Relaxed structures from a DFT study of these cases:
- an O vacancy with added 2 H near the interface of amorphous HfO2 on amorphous InGa3Zn2O8
- an O vacancy near the interface of amorphous HfO2 on amorphous InGa3Zn2O8

They can include metastable forms and reference structures, such as a clean host or a free molecule. Learned potentials proposed many of the starting structures, and made any amorphous part.

A periodic cell (Ga30H2Hf40In10O159Zn20, charge +2), relaxed in r2SCAN:
261
Lattice="11 0 0 0 11 0 0 0 25.96" pbc="T T T"
Ga 0.815 4.871 0.181
O 0.545 1.333 0.317
Ga 1.769 9.331 0.494
O 4.271 0.009 0.654
O 4.462 5.762 0.741
O 0.519 8.013 0.786
O 3.409 8.461 0.915
Zn 4.733 1.907 0.997
In 9.652 2.434 1.033
O 10.203 5.839 0.971
O 7.607 9.989 1.319
Zn 7.208 0.858 1.709
O 1.77 5.54 1.685
O 7.117 5.831 1.676
Zn 7.013 7.984 1.758
In 9.703 9.845 1.765
O 0.938 10.368 1.834
Ga 1.338 1.286 2.036
O 6.252 2.625 2.116
Zn 5.642 4.57 2.062
Ga 4.442 9.782 2.072
O 3.099 2.022 2.188
O 0.547 3.058 2.288
Ga 0.446 6.791 2.268
O 8.959 7.798 2.298
O 9.273 0.882 2.471
Ga 8.806 5.689 2.493
In 3.419 6.787 2.477
Zn 2.518 3.867 2.566
O 8.988 3.76 2.711
O 5.194 8.096 2.865
O 5.672 0.072 3.047
O 1.622 7.881 3.183
O 4.144 4.855 3.321
O 3.197 10.175 3.375
O 10.517 5.853 3.597
Ga 1.382 9.691 3.598
Zn 3.939 0.957 3.713
Zn 7.498 2.86 3.656
Ga 10.804 4.03 3.681
O 10.336 9.602 3.904
O 1.086 0.798 3.971
O 8.023 6.119 4.236
In 9.998 0.704 4.505
O 1.833 4.083 4.542
In 9.06 7.938 4.458
Ga 6.694 10.758 4.521
Ga 5.54 8.028 4.692
O 7.163 9.001 4.672
O 3.23 6.747 4.841
O 7.955 1.102 4.954
O 6.403 3.666 4.984
O 10.386 2.871 5.064
Ga 3.425 4.967 5.097
O 3.67 1.696 5.43
In 1.697 2.198 5.455
Ga 7.068 5.256 5.516
O 1.576 9.381 5.621
O 5.815 6.588 5.785
O 4.334 8.922 5.886
H 2.009 10.19 5.935
O 5.914 0.281 6.104
Zn 5.064 2.801 6.142
Ga 2.755 7.941 6.074
O 9.715 7.815 6.42
O 10.458 0.18 6.486
O 3.97 4.403 6.769
Zn 10.872 9.286 6.789
Ga 7.505 1.11 6.87
Ga 10.293 3.363 6.852
O 8.012 5.048 7.104
Ga 4.732 10.308 7.101
O 0.907 2.558 7.318
O 10.567 5.107 7.253
Zn 5.77 7.458 7.462
O 9.024 2.256 7.625
O 6.325 2.37 7.578
Ga 9.164 6.484 7.585
O 2.013 7.492 7.684
O 5.916 9.274 8.042
O 8.155 10.819 8.116
Zn 0.94 5.873 8.244
Ga 9.946 0.429 8.285
O 7.613 7.34 8.431
O 0.118 9.885 8.639
In 7.695 3.646 8.683
Ga 4.166 4.718 8.662
O 4.523 6.668 8.788
Zn 1.755 2.559 8.938
Ga 7.575 9.199 8.882
O 3.725 2.91 9.13
Ga 3.403 10.689 9.081
Zn 5.436 1.975 9.25
O 10.283 6.814 9.188
O 5.949 4.617 9.448
Ga 2.844 7.38 9.397
O 2.394 5.447 9.518
O 2.082 0.712 9.845
Ga 10.826 8.649 9.957
O 3.547 9.027 9.976
O 9.909 0.996 10.101
In 6.293 6.59 10.123
O 7.097 2.187 10.219
O 4.715 0.494 10.306
O 9.047 9.178 10.259
O 8.962 4.078 10.383
Ga 9.665 5.769 10.621
O 1.347 7.731 10.575
O 6.593 8.833 10.563
O 1.284 3.103 10.732
Zn 0.578 0.286 10.957
Ga 8.289 1.027 10.996
H 3.697 9.05 10.962
In 3.234 2.052 11.2
O 8.147 6.557 11.237
Ga 1.932 4.849 11.344
Ga 5.665 10.271 11.32
O 3.62 4.068 11.646
Ga 8.159 8.376 11.645
Zn 7.518 3.589 11.728
O 0.064 5.22 11.662
O 0.19 9.566 11.846
O 5.191 6.679 11.884
O 7.117 0.05 12.149
In 10.485 3.031 12.058
O 4.554 9.369 12.402
O 8.584 2.053 12.522
Ga 4.83 5.044 12.529
Ga 1.15 8.003 12.476
O 0.28 1.184 12.708
O 2.143 6.303 12.795
O 3.136 1.005 12.955
O 6.298 4.077 13.027
Zn 5.788 7.993 13.24
O 10.578 7.338 13.307
O 1.335 3.621 13.379
O 7.695 8.357 13.359
Zn 10.473 10.453 13.411
Zn 3.49 10.176 13.705
O 9.743 4.17 13.786
Hf 0.291 5.465 13.848
O 2.135 8.614 14.021
Hf 7.382 0.888 14.136
Hf 1.714 1.841 14.148
O 4.32 5.277 14.341
Zn 9.021 7.515 14.572
O 8.964 10.767 14.6
Hf 3.186 6.939 14.711
O 5.745 2.055 14.788
O 4.936 7.976 14.953
O 0.555 10.787 15.028
Hf 5.688 4.038 15.111
O 6.135 10.634 15.268
O 8.484 2.186 15.354
O 1.676 5.685 15.351
O 3.128 2.513 15.521
O 3.241 10.649 15.534
O 7.285 5.107 15.597
O 10.081 5.977 15.564
O 0.504 2.146 15.769
Hf 9.094 4.15 15.785
Hf 9.969 0.879 16.073
O 7.973 7.963 16.122
Hf 4.606 0.993 16.167
Hf 1.535 9.466 16.195
Hf 6.168 8.889 16.45
O 2.712 7.714 16.588
O 10.978 8.113 16.688
O 10.94 4.127 17.007
O 5.383 4 17.082
Hf 0.667 6.204 17.066
Hf 1.844 3.017 17.157
O 10.122 10.406 17.459
O 5.963 1.243 17.634
O 5.48 7.219 17.558
O 8.424 4.295 17.704
Hf 9.126 8.523 17.748
Hf 6.827 5.639 17.839
O 9.531 1.849 17.856
O 3.494 1.881 17.9
O 7.474 9.715 17.922
O 4.908 9.769 17.886
O 2.121 10.122 17.91
O 2.163 4.862 18
Hf 3.672 8.109 18.443
O 1.045 1.831 18.577
O 8.226 6.875 18.667
Hf 5.265 2.861 18.835
Hf 10.045 3.665 18.877
O 10.733 5.788 18.878
O 1.648 7.544 18.977
Hf 10.061 0.442 19.236
Hf 6.404 10.974 19.242
Hf 2.657 0.532 19.336
O 6.082 4.776 19.464
O 10.127 8.473 19.537
O 3.828 6.474 19.668
O 6.907 2.111 19.814
Hf 1.767 5.655 19.917
O 4.615 0.963 20.005
O 3.249 9.443 20.092
O 8.355 10.83 20.116
O 8.84 4.546 20.242
O 0.757 10.813 20.17
O 0.705 3.942 20.312
O 9.84 2.106 20.44
O 4.149 3.473 20.434
Hf 9.449 6.519 20.434
Hf 0.953 8.801 20.511
O 6.124 9.776 20.942
O 2.334 1.634 21.135
Hf 4.712 5.348 21.194
Hf 7.593 3.298 21.28
O 0.389 6.816 21.254
O 8.038 7.71 21.302
Hf 0.528 2.333 21.515
O 2.634 5.623 21.746
Hf 8.094 9.651 21.802
Hf 4.348 9.07 21.869
O 10.253 9.504 21.926
Hf 4.178 2.037 22.004
O 6.608 4.923 22.003
O 5.274 7.207 22.015
O 2.256 8.463 22.155
O 9.118 5.735 22.444
O 6.191 2.171 22.501
O 4.189 10.989 22.52
O 8.658 2.847 22.944
O 4.2 3.994 22.905
Hf 7.216 6.7 22.925
O 0.432 3.514 23.121
Hf 1.593 6.786 23.071
O 0.401 0.962 23.207
O 7.189 8.721 23.488
O 8.647 10.78 23.493
Hf 10.637 10.183 23.734
Hf 9.602 4.415 23.877
O 3.13 1.745 24.024
O 0.267 8.219 23.957
O 4.253 8.944 24.018
Hf 7.059 2.215 24.393
O 3.058 6.374 24.407
O 0.273 5.811 24.521
O 5.746 5.967 24.458
Hf 3.885 10.886 24.546
Hf 1.222 2.219 24.633
O 6.033 0.333 24.667
O 8.449 6.525 24.711
Hf 4.094 4.493 24.788
O 1.888 10.295 24.921
O 8.015 3.901 25.116
Hf 7.449 9.979 25.132
Hf 4.596 7.462 25.345
O 5.382 3.022 25.416
Hf 10.138 7.37 25.384
O 10.627 3.522 25.52
O 2.288 3.837 25.507
O 9.554 9.421 25.52
Zn 7.138 5.469 25.775
O 8.168 1.266 25.874
O 6.261 8.386 25.945

A periodic cell (Ga30H2Hf40In10O159Zn20, charge +2), relaxed in r2SCAN:
261
Lattice="11 0 0 0 11 0 0 0 25.96" pbc="T T T"
O 6.271 8.416 0
Ga 0.838 4.901 0.172
O 0.481 1.303 0.288
O 4.322 0.014 0.644
Ga 1.785 9.349 0.554
O 4.464 5.776 0.744
O 0.554 8.01 0.76
Zn 4.74 1.926 0.891
O 3.442 8.486 0.909
In 9.618 2.466 1.001
O 10.228 5.873 0.952
O 7.65 9.968 1.339
O 1.782 5.55 1.681
O 7.134 5.861 1.686
Zn 7.212 0.844 1.753
Zn 7.038 7.987 1.768
In 9.723 9.877 1.807
O 0.939 10.379 1.894
Ga 1.295 1.292 2.014
Zn 5.615 4.62 2.031
O 3.063 2.051 2.056
O 6.182 2.66 2.089
Ga 4.472 9.778 2.068
O 0.535 3.052 2.265
Ga 0.468 6.824 2.271
O 8.996 7.804 2.329
O 9.206 0.961 2.515
Zn 2.51 3.873 2.535
Ga 8.854 5.754 2.493
In 3.416 6.796 2.484
O 9.005 3.821 2.642
O 5.192 8.088 2.878
O 5.739 0.087 3.02
O 1.663 7.95 3.104
O 4.133 4.831 3.325
O 3.255 10.262 3.363
Zn 3.996 1.073 3.491
Zn 7.49 3.001 3.504
O 10.574 5.844 3.586
Ga 10.831 4.021 3.682
Ga 1.455 9.737 3.722
O 10.243 9.677 3.922
O 1.076 0.834 3.976
O 8.091 6.162 4.248
In 9.965 0.738 4.54
O 1.814 4.008 4.535
In 9.034 8.019 4.512
Ga 6.617 10.707 4.575
Ga 5.476 7.952 4.715
O 3.163 6.723 4.803
O 7.076 8.967 4.752
O 10.283 2.89 5.043
O 6.564 3.67 4.982
O 7.894 0.929 5.128
Ga 3.368 4.961 5.084
O 3.846 1.892 5.238
In 1.794 2.11 5.455
Ga 7.168 5.284 5.52
O 1.52 9.35 5.562
H 4.722 0.906 5.661
O 5.808 6.495 5.771
O 5.467 0.232 5.962
Ga 2.59 7.961 5.993
O 4.294 8.739 5.968
Zn 5.176 3.041 6.155
O 9.67 7.905 6.481
O 10.379 0.243 6.55
Zn 10.995 9.348 6.716
Ga 10.339 3.385 6.821
O 3.938 4.431 6.772
Ga 7.725 1.182 6.959
O 8.029 5.067 7.142
O 10.588 5.136 7.198
Ga 4.595 10.12 7.168
O 0.981 2.602 7.26
Zn 5.762 7.418 7.437
O 6.356 2.289 7.521
Ga 9.181 6.514 7.592
O 9.079 2.346 7.697
O 1.999 7.462 7.68
O 6.026 9.282 7.891
Zn 0.945 5.872 8.22
O 8.162 10.878 8.246
Ga 10.011 0.35 8.379
O 7.603 7.324 8.456
O 0.156 9.847 8.638
In 7.696 3.67 8.72
Ga 4.134 4.728 8.681
O 4.525 6.678 8.799
Zn 1.716 2.557 8.939
Ga 7.586 9.187 8.877
O 3.733 2.885 9.082
Ga 3.343 10.652 9.111
Zn 5.457 1.927 9.192
O 10.279 6.788 9.2
O 5.926 4.607 9.415
Ga 2.827 7.378 9.375
O 2.389 5.437 9.512
O 2.059 0.72 9.851
Ga 10.826 8.623 9.949
O 3.55 9 10.007
In 6.298 6.577 10.11
O 9.958 0.989 10.161
O 7.088 2.191 10.209
O 4.71 0.473 10.255
O 9.052 9.167 10.251
O 8.925 4.077 10.44
O 6.578 8.847 10.538
Ga 9.654 5.756 10.639
O 1.343 7.731 10.581
O 1.288 3.104 10.735
Ga 8.286 1.03 10.967
H 3.709 9.01 10.993
Zn 0.633 0.304 11.061
In 3.29 2.105 11.126
O 8.143 6.561 11.25
Ga 5.65 10.278 11.309
Ga 1.93 4.87 11.359
O 3.636 4.121 11.597
Ga 8.144 8.38 11.635
O 0.064 5.222 11.662
Zn 7.544 3.582 11.822
O 5.271 6.625 11.907
O 0.176 9.576 11.854
O 7.088 0.081 12.123
In 10.54 2.98 12.116
O 4.548 9.371 12.408
O 8.627 2.012 12.517
Ga 4.894 4.988 12.545
Ga 1.143 8.027 12.478
O 0.402 1.167 12.848
O 2.125 6.338 12.787
O 3.275 1.113 12.893
O 6.201 3.836 13.094
Zn 5.788 7.985 13.228
O 10.576 7.36 13.312
O 1.341 3.675 13.369
O 7.691 8.38 13.351
Zn 10.432 10.463 13.416
Zn 3.447 10.237 13.645
O 9.682 4.181 13.742
Hf 0.241 5.468 13.832
O 2.151 8.649 14.018
Hf 7.357 0.937 14.099
Hf 1.949 1.953 14.181
O 4.277 5.274 14.294
Zn 9.071 7.618 14.568
O 8.867 10.792 14.569
Hf 3.15 6.914 14.668
O 4.921 7.915 14.93
O 5.719 1.923 14.969
Hf 5.358 3.865 15.234
O 0.247 10.473 15.152
O 6.138 10.522 15.206
O 8.512 2.191 15.331
O 1.627 5.699 15.312
O 2.956 10.985 15.348
O 3.225 2.886 15.509
O 10.018 5.964 15.548
O 7.063 4.979 15.63
Hf 8.922 4.187 15.717
O 0.697 1.918 15.787
Hf 9.957 0.851 16.054
O 8.019 7.962 16.125
Hf 1.523 9.421 16.174
Hf 4.694 0.642 16.297
Hf 6.168 8.785 16.376
O 2.674 7.665 16.571
O 10.947 8.098 16.773
O 10.939 4.056 16.925
Hf 0.605 6.167 17.023
Hf 1.866 3.006 17.168
O 5.285 4.022 17.212
O 4.667 9.799 17.392
O 9.895 10.421 17.517
O 5.471 7.224 17.59
O 6.018 1.18 17.719
O 8.423 4.316 17.68
O 9.577 1.873 17.84
Hf 9.056 8.523 17.811
O 3.499 1.795 17.861
Hf 6.78 5.585 17.859
O 2.061 10.145 17.885
O 2.125 4.864 17.98
O 7.291 9.605 18.034
Hf 3.648 8.088 18.403
O 1.053 1.824 18.634
O 8.18 6.841 18.694
Hf 10.063 3.669 18.834
Hf 5.261 2.812 18.876
O 10.729 5.78 18.853
O 1.671 7.577 19.028
Hf 10.152 0.495 19.224
Hf 2.681 0.507 19.338
Hf 6.551 0.045 19.374
O 6.125 4.717 19.528
O 3.834 6.424 19.621
O 10.095 8.428 19.577
O 6.966 2.115 19.846
Hf 1.776 5.668 19.899
O 4.66 0.966 20.02
O 3.466 9.457 19.989
O 8.853 4.527 20.211
O 0.807 10.771 20.174
O 8.46 10.839 20.153
O 0.721 3.961 20.302
O 9.869 2.124 20.448
O 4.135 3.462 20.437
Hf 9.434 6.489 20.43
Hf 0.882 8.777 20.538
O 6.21 9.832 21.025
O 2.353 1.622 21.131
Hf 4.714 5.346 21.186
Hf 7.609 3.345 21.297
O 0.377 6.789 21.273
O 8.068 7.711 21.331
Hf 0.559 2.367 21.508
O 2.65 5.638 21.731
Hf 4.394 9.079 21.843
Hf 8.168 9.649 21.855
Hf 4.181 2.036 22.024
O 6.595 4.93 22.042
O 5.301 7.217 21.992
O 10.3 9.503 21.968
O 2.296 8.468 22.08
O 9.099 5.689 22.422
O 6.194 2.18 22.496
O 4.178 10.986 22.515
O 4.191 4.003 22.898
Hf 7.236 6.699 22.936
O 8.65 2.87 22.971
O 0.439 3.524 23.127
Hf 1.626 6.805 23.059
O 0.441 0.975 23.205
O 7.274 8.712 23.534
O 8.697 10.805 23.524
Hf 10.693 10.207 23.781
Hf 9.612 4.434 23.905
O 3.146 1.743 24.042
O 0.322 8.24 23.958
O 4.276 8.937 23.999
Hf 7.076 2.204 24.382
O 3.089 6.388 24.394
O 0.301 5.827 24.499
O 5.779 5.982 24.479
Hf 3.896 10.871 24.542
O 6.048 0.329 24.635
Hf 1.228 2.232 24.64
O 8.502 6.459 24.7
Hf 4.104 4.518 24.773
O 1.903 10.299 24.959
O 8.07 3.851 25.199
Hf 7.483 10.005 25.162
O 5.411 3.047 25.367
Hf 10.169 7.389 25.373
Hf 4.621 7.481 25.354
O 10.668 3.541 25.524
O 2.308 3.854 25.498
O 9.591 9.43 25.537
Zn 7.174 5.444 25.79
O 8.14 1.229 25.894

A periodic cell (Ga30H2Hf40In10O159Zn20, charge +1, net moment 1 μB), relaxed in r2SCAN:
261
Lattice="11 0 0 0 11 0 0 0 25.96" pbc="T T T"
O 6.191 8.421 0.006
Ga 0.799 4.883 0.15
O 0.585 1.351 0.35
Ga 1.76 9.365 0.507
O 4.217 0.021 0.669
Zn 4.693 1.927 0.794
O 4.432 5.786 0.771
O 0.411 8.135 0.84
O 10.199 5.858 0.939
O 3.386 8.496 0.958
In 9.718 2.437 1.083
O 7.615 9.992 1.282
O 1.747 5.593 1.645
Zn 7.247 0.86 1.728
O 7.099 5.819 1.655
In 9.707 9.827 1.749
Zn 7.004 7.991 1.752
O 1.065 10.416 1.882
Ga 1.411 1.313 2.071
O 3.133 2.124 2.092
Zn 5.607 4.618 2.096
Ga 4.489 9.833 2.083
O 6.037 2.593 2.275
O 0.555 3.074 2.314
Ga 0.417 6.819 2.252
O 8.93 7.789 2.296
O 9.281 0.862 2.479
Zn 2.498 3.938 2.531
Ga 8.785 5.688 2.494
In 3.401 6.824 2.533
O 8.967 3.77 2.673
O 5.196 8.13 2.889
O 5.71 0.056 3.045
O 1.597 7.896 3.189
O 4.109 4.88 3.359
Zn 4.587 1.729 3.461
O 3.217 10.14 3.473
O 10.494 5.87 3.58
Ga 1.3 9.688 3.642
Zn 7.577 2.876 3.711
Ga 10.862 4.061 3.74
O 10.331 9.607 3.88
O 1.104 0.798 3.992
O 7.982 6.14 4.222
H 3.66 9.923 4.317
In 10.011 0.733 4.534
O 1.79 4.096 4.544
In 9.081 7.921 4.465
Ga 6.716 10.761 4.552
Ga 5.605 8.02 4.717
O 7.201 9.008 4.69
O 3.174 6.75 4.881
O 7.955 1.127 4.956
O 6.418 3.698 4.971
O 10.294 2.903 5.051
Ga 3.39 4.973 5.149
O 3.857 1.928 5.185
In 1.852 2.162 5.409
Ga 7.088 5.272 5.543
O 1.54 9.36 5.645
O 4.288 9.016 5.73
O 5.798 6.588 5.817
H 1.855 10.188 6.04
O 5.918 0.297 6.117
Ga 2.759 7.946 6.132
Zn 5.112 2.918 6.238
O 9.737 7.752 6.418
O 10.445 0.145 6.498
Ga 10.349 3.344 6.848
O 3.966 4.46 6.833
Zn 10.812 9.251 6.84
Ga 7.524 1.116 6.884
O 8.024 5.027 7.121
Ga 4.726 10.298 7.078
O 0.989 2.538 7.235
O 10.601 5.077 7.33
Zn 5.789 7.36 7.549
O 9.066 2.251 7.645
O 6.356 2.38 7.608
Ga 9.182 6.452 7.626
O 2.063 7.5 7.747
O 5.896 9.229 7.975
O 8.148 10.806 8.102
Ga 9.943 0.42 8.313
Zn 0.953 5.895 8.338
O 7.624 7.317 8.43
In 7.733 3.623 8.727
O 0.117 9.872 8.661
Ga 4.175 4.729 8.77
Zn 1.73 2.611 8.918
O 4.567 6.657 8.909
Ga 7.558 9.18 8.87
Ga 3.231 10.695 8.952
O 3.744 2.897 9.129
Zn 5.45 1.882 9.248
O 10.279 6.818 9.228
O 5.992 4.595 9.544
Ga 2.887 7.432 9.484
O 2.416 5.466 9.591
O 1.983 0.744 9.778
O 3.522 9.118 9.937
Ga 10.775 8.651 9.995
O 9.921 1.044 10.111
O 4.612 0.445 10.223
O 7.11 2.075 10.221
In 6.382 6.562 10.247
O 8.995 9.216 10.216
O 8.904 4.136 10.467
O 6.507 8.799 10.502
O 1.337 7.752 10.601
O 1.249 3.103 10.716
Ga 9.606 5.855 10.718
Ga 4.982 9.737 10.924
Zn 0.558 0.301 10.99
Ga 8.308 0.907 11.026
In 3.233 2.008 11.147
O 8.179 6.771 11.317
Ga 1.913 4.804 11.388
O 3.623 4.026 11.649
Zn 7.372 3.492 11.684
O 0.037 5.232 11.685
Ga 8.025 8.755 11.752
O 5.124 6.739 11.936
O 0.16 9.567 11.866
In 10.374 3.048 11.996
O 7.664 10.66 12.212
O 8.44 2.046 12.541
Ga 4.762 5.081 12.541
Ga 1.172 8.001 12.484
O 0.157 1.219 12.727
O 4.926 9.606 12.686
O 2.169 6.279 12.815
O 2.991 0.934 12.883
O 6.275 4.159 13.006
O 1.365 3.645 13.321
Zn 5.831 7.991 13.331
O 10.663 7.336 13.404
Zn 10.447 10.43 13.431
O 7.716 8.255 13.466
Zn 3.484 10.184 13.69
O 9.772 4.122 13.809
Hf 0.305 5.444 13.857
O 2.193 8.607 14.014
Hf 7.447 0.744 14.097
Hf 1.66 1.867 14.09
O 4.314 5.22 14.383
Zn 9.017 7.408 14.589
O 5.777 1.996 14.703
Hf 3.203 6.897 14.723
O 9.001 10.663 14.71
O 4.947 7.896 15.032
O 0.606 10.794 15.027
Hf 5.744 3.983 15.056
O 8.501 2.103 15.346
O 6.172 10.59 15.324
O 1.693 5.634 15.37
O 3.111 2.439 15.481
O 7.342 5.027 15.594
O 10.095 5.919 15.595
O 3.306 10.575 15.569
O 0.469 2.184 15.728
Hf 9.141 4.057 15.795
Hf 10 0.846 16.089
Hf 4.644 0.965 16.115
O 7.962 7.83 16.195
Hf 1.571 9.447 16.178
Hf 6.196 8.84 16.467
O 2.706 7.668 16.604
O 10.997 8.084 16.687
O 5.418 3.966 17.049
O 10.969 4.098 17.047
Hf 1.863 2.993 17.125
Hf 0.685 6.178 17.067
O 10.172 10.368 17.474
O 5.972 1.217 17.615
O 5.492 7.179 17.601
O 8.46 4.267 17.728
Hf 9.155 8.485 17.743
Hf 6.867 5.615 17.808
O 9.548 1.819 17.865
O 3.518 1.865 17.875
O 4.957 9.716 17.942
O 7.525 9.7 17.909
O 2.152 10.072 17.915
O 2.187 4.827 18.01
Hf 3.691 8.077 18.441
O 1.081 1.793 18.541
O 8.248 6.843 18.706
Hf 5.278 2.843 18.797
Hf 10.071 3.641 18.893
O 10.756 5.77 18.903
O 1.661 7.523 18.997
Hf 10.057 0.399 19.239
Hf 6.404 10.94 19.209
Hf 2.676 0.512 19.303
O 6.125 4.743 19.451
O 10.135 8.459 19.549
O 3.832 6.434 19.658
O 6.915 2.099 19.792
Hf 1.775 5.626 19.915
O 4.626 0.946 19.992
O 3.259 9.415 20.101
O 8.344 10.819 20.116
O 0.77 10.802 20.172
O 0.739 3.901 20.321
O 8.893 4.529 20.299
O 9.879 2.07 20.423
O 4.173 3.456 20.42
Hf 9.449 6.521 20.451
Hf 0.973 8.787 20.5
O 6.114 9.762 20.92
O 2.362 1.594 21.127
Hf 7.563 3.308 21.244
Hf 4.717 5.336 21.175
O 0.388 6.808 21.27
O 8.043 7.716 21.331
Hf 0.557 2.277 21.501
O 2.643 5.626 21.749
Hf 8.066 9.665 21.802
Hf 4.358 9.06 21.865
O 10.226 9.513 21.933
Hf 4.198 2.02 21.981
O 6.606 4.935 22.004
O 5.261 7.198 21.998
O 2.251 8.47 22.158
O 6.2 2.166 22.491
O 9.099 5.77 22.518
O 4.215 10.98 22.528
O 8.684 2.802 22.875
O 4.196 3.978 22.89
Hf 7.186 6.722 22.945
O 0.481 3.483 23.099
Hf 1.587 6.797 23.062
O 0.402 0.956 23.221
O 7.071 8.773 23.446
O 8.607 10.804 23.497
Hf 10.619 10.182 23.732
Hf 9.662 4.345 23.788
O 3.154 1.738 24.045
O 0.283 8.234 23.973
O 4.214 8.924 24.024
Hf 7.103 2.236 24.364
O 3.033 6.37 24.418
O 0.241 5.815 24.492
O 5.707 5.991 24.466
Hf 3.881 10.861 24.539
Hf 1.246 2.2 24.646
O 6.027 0.362 24.716
Hf 4.088 4.516 24.755
O 8.337 6.774 24.768
O 1.876 10.312 24.92
O 8.002 4.003 24.95
Hf 7.419 9.954 25.111
O 5.435 3.083 25.387
Hf 10.116 7.379 25.372
Hf 4.548 7.463 25.391
O 10.621 3.514 25.5
O 2.283 3.852 25.484
O 9.535 9.458 25.486
Zn 7.153 5.51 25.751
O 8.15 1.4 25.934
